Relaxed crystal structures

Ba2NiPdO6 (P-3m1), relaxed in r2SCAN+U:
{"group": "P-3m1", "cell": {"a": 5.679, "c": 5.04}, "sites": [["Ba", "2d", "1/3", "2/3", 0.7762], ["Ni", "1a", 0, 0, 0], ["Pd", "1b", 0, 0, 0.5], ["O", "6i", 0.15, 0.3, 0.2317]]}

RaBaNi2O6 (P-6m2), relaxed in r2SCAN:
{"group": "P-6m2", "cell": {"a": 5.728, "c": 4.791}, "sites": [["Ba", "1e", "2/3", "1/3", 0], ["Ra", "1d", "1/3", "2/3", 0.5], ["Ni", "2g", 0, 0, 0.2501], ["O", "3j", 0.1446, 0.8554, 0], ["O", "3k", 0.8551, 0.1449, 0.5]]}

KNi2AlO6 (P-31m), relaxed in PBEsol:
{"group": "P-31m", "cell": {"a": 4.809, "c": 6.471}, "sites": [["K", "1a", 0, 0, 0], ["Al", "1b", 0, 0, 0.5], ["Ni", "2d", "1/3", "2/3", 0.5], ["O", "6k", 0.3383, 0, 0.3497]]}

RaBaNi2O6 (Pmmn), relaxed in r2SCAN+U:
{"group": "Pmmn", "origin": 2, "cell": {"a": 5.726, "b": 4.791, "c": 9.918}, "sites": [["Ba", "2a", 0.25, 0.25, 0.9181], ["Ra", "2b", 0.25, 0.75, 0.5846], ["Ni", "4e", 0.25, 0.5001, 0.2455], ["O", "2b", 0.25, 0.75, 0.1008], ["O", "4f", 0.4681, 0.75, 0.3176], ["O", "2a", 0.25, 0.25, 0.3906], ["O", "4f", 0.4668, 0.25, 0.1727]]}

RaBaNi2O6 (P63/mmc), relaxed in r2SCAN+U:
{"group": "P6_3/mmc", "cell": {"a": 5.695, "c": 9.255}, "sites": [["Ba", "2a", 0, 0, 0], ["Ra", "2c", "1/3", "2/3", 0.25], ["Ni", "4f", "1/3", "2/3", 0.6146], ["O", "6g", 0.5, 0, 0], ["O", "6h", 0.8096, 0.6192, 0.25]]}
